Relaxed structures: R-3 CaSnF6(01-12) on P63/mmc K3Sb(0001)

2 cells of CaSnF6(01-12) on 2 of K3Sb(0001), with [01-1-1] along [11-20]; the film is strained by +2.4% and +0.9% in the plane and +0.2% along its normal. The learned potential PET-MAD placed the film on the substrate, for up to three pairs of terminations. DFT then relaxed up to 6 Å on each side of the interface, with the rest of the substrate held and the rest of the film rigid, and the same atoms of each slab alone.

The interface (10 Ca, 60 F, 30 K, 10 Sb and 10 Sn atoms), relaxed in r2SCAN+rVV10:
120
Lattice="6.0301 0 0 0 10.4444 0 0 0 60.48" pbc="T T F"
K 0.003 3.482 7.28
K 3.018 8.704 7.28
Sb 3.023 1.746 9.012
Sb 0.008 6.968 9.012
K 3.019 5.22 9.066
K 0.004 10.442 9.066
K 6.021 3.477 10.849
K 3.006 8.699 10.849
K 3.015 1.741 12.623
K 0 6.963 12.623
K 0 0 14.408
Sb 0 3.482 14.408
K 3.015 5.222 14.408
Sb 3.015 8.704 14.408
K 3.015 1.741 16.194
K 0 6.963 16.194
K 0 3.482 17.969
K 3.015 8.704 17.969
K 0 0 19.755
Sb 3.015 1.741 19.755
K 3.015 5.222 19.755
Sb 0 6.963 19.755
K 0 3.482 21.54
K 3.015 8.704 21.54
K 3.015 1.741 23.316
K 0 6.963 23.316
K 0 0 25.101
Sb 0 3.482 25.101
K 3.015 5.222 25.101
Sb 3.015 8.704 25.101
K 3.015 1.741 26.887
K 0 6.963 26.887
K 0.012 3.487 28.902
K 3.018 8.754 28.941
Sb 0.057 7.002 30.306
Sb 2.993 1.802 30.376
K 3.144 5.262 30.905
K 5.914 10.429 31.044
K 0.978 2.756 33.111
K 1.522 7.895 33.326
F 0.865 0.038 33.83
F 1.132 5.21 33.975
F 2.745 1.421 35.387
F 6.017 1.956 35.59
F 2.779 6.582 35.562
F 0.014 7.172 35.629
Sn 1.123 0.318 35.779
F 2.32 9.157 35.77
Sn 1.105 5.524 35.918
F 5.423 4.53 36.075
F 5.476 9.752 36.095
F 2.205 3.892 36.181
Ca 4.11 2.808 36.547
Ca 4.137 8.073 36.579
F 1.441 0.435 37.739
F 4.438 1.099 37.935
F 1.308 5.787 37.868
F 4.431 6.325 37.936
F 3.47 8.618 38.841
F 3.498 3.399 38.864
F 0.209 2.939 38.991
F 0.173 8.205 38.972
Sn 4.666 1.919 39.755
Ca 1.648 4.532 39.755
Sn 4.666 7.141 39.755
Ca 1.648 9.754 39.755
F 5.729 0.347 40.314
F 2.984 1.05 40.341
F 5.729 5.569 40.314
F 2.984 6.272 40.341
F 4.983 2.691 41.549
F 4.983 7.913 41.549
F 2.021 3.756 41.832
F 2.021 8.978 41.832
F 4.018 0.177 43.041
F 4.018 5.399 43.041
F 1.272 0.881 43.071
F 1.272 6.103 43.071
Ca 5.349 1.921 43.626
Sn 2.336 4.53 43.626
Ca 5.349 7.143 43.626
Sn 2.336 9.752 43.626
F 3.399 2.958 44.184
F 0.654 3.661 44.212
F 3.399 8.18 44.184
F 0.654 8.883 44.212
F 2.653 0.08 45.419
F 2.653 5.302 45.419
F 5.722 1.145 45.703
F 5.722 6.367 45.703
F 1.689 2.788 46.912
F 4.973 3.492 46.941
F 1.689 8.01 46.912
F 4.973 8.714 46.941
Sn 0.006 1.919 47.497
Ca 3.019 4.532 47.497
Sn 0.006 7.141 47.497
Ca 3.019 9.754 47.497
F 1.085 0.36 48.047
F 1.085 5.582 48.047
F 4.356 1.05 48.074
F 4.356 6.272 48.074
F 0.277 2.699 49.29
F 0.277 7.921 49.29
F 3.334 3.791 49.617
F 3.334 9.013 49.617
F 5.255 0.168 50.83
F 5.255 5.39 50.83
F 2.39 0.785 50.853
F 2.39 6.007 50.853
Ca 0.527 1.908 51.326
Ca 0.527 7.13 51.326
Sn 3.57 4.513 51.452
Sn 3.57 9.735 51.452
F 4.684 2.938 51.927
F 4.684 8.16 51.927
F 1.908 3.538 51.981
F 1.908 8.76 51.981
F 3.796 0.138 53.157
F 3.796 5.36 53.157

The strained slab of R-3 CaSnF6(01-12) alone (10 Ca, 60 F and 10 Sn atoms), relaxed in r2SCAN+rVV10:
80
Lattice="6.0301 0 0 0 10.4444 0 0 0 33.6" pbc="T T F"
F 0.907 3.788 7.269
F 0.907 9.01 7.269
F 2.787 0.345 8.465
F 0.015 0.955 8.532
F 2.787 5.567 8.465
F 0.015 6.178 8.532
Sn 1.122 4.598 8.985
Sn 1.122 9.82 8.985
Ca 4.162 1.98 9.101
Ca 4.162 7.203 9.101
F 2.295 3.097 9.572
F 5.469 3.716 9.596
F 2.295 8.32 9.572
F 5.469 8.938 9.596
F 1.358 0.088 10.82
F 1.358 5.31 10.82
F 4.412 1.18 11.137
F 4.412 6.402 11.137
F 0.326 2.82 12.36
F 3.602 3.512 12.389
F 0.326 8.042 12.36
F 3.602 8.734 12.389
Sn 4.678 1.952 12.931
Ca 1.66 4.566 12.931
Sn 4.678 7.174 12.931
Ca 1.66 9.788 12.931
F 5.741 0.38 13.489
F 2.996 1.084 13.517
F 5.741 5.602 13.489
F 2.996 6.306 13.517
F 4.994 2.724 14.724
F 4.994 7.947 14.724
F 2.033 3.789 15.008
F 2.033 9.011 15.008
F 4.03 0.21 16.216
F 1.284 0.915 16.246
F 4.03 5.432 16.216
F 1.284 6.137 16.246
Ca 5.361 1.954 16.802
Sn 2.348 4.563 16.802
Ca 5.361 7.177 16.802
Sn 2.348 9.786 16.802
F 3.411 2.991 17.36
F 0.666 3.695 17.388
F 3.411 8.213 17.36
F 0.666 8.917 17.388
F 2.665 0.113 18.595
F 2.665 5.336 18.595
F 5.734 1.178 18.878
F 5.734 6.4 18.878
F 1.701 2.821 20.087
F 4.984 3.526 20.117
F 1.701 8.043 20.087
F 4.984 8.748 20.117
Sn 0.018 1.952 20.672
Ca 3.031 4.566 20.672
Sn 0.018 7.174 20.672
Ca 3.031 9.788 20.672
F 1.097 0.393 21.223
F 4.368 1.084 21.25
F 1.097 5.615 21.223
F 4.368 6.306 21.25
F 0.289 2.732 22.466
F 0.289 7.954 22.466
F 3.346 3.824 22.793
F 3.346 9.046 22.793
F 5.267 0.201 24.006
F 2.402 0.819 24.029
F 5.267 5.423 24.006
F 2.402 6.041 24.029
Ca 0.539 1.941 24.502
Ca 0.539 7.163 24.502
Sn 3.582 4.546 24.628
Sn 3.582 9.768 24.628
F 4.696 2.972 25.103
F 4.696 8.194 25.103
F 1.92 3.571 25.157
F 1.92 8.793 25.157
F 3.808 0.172 26.333
F 3.808 5.394 26.333
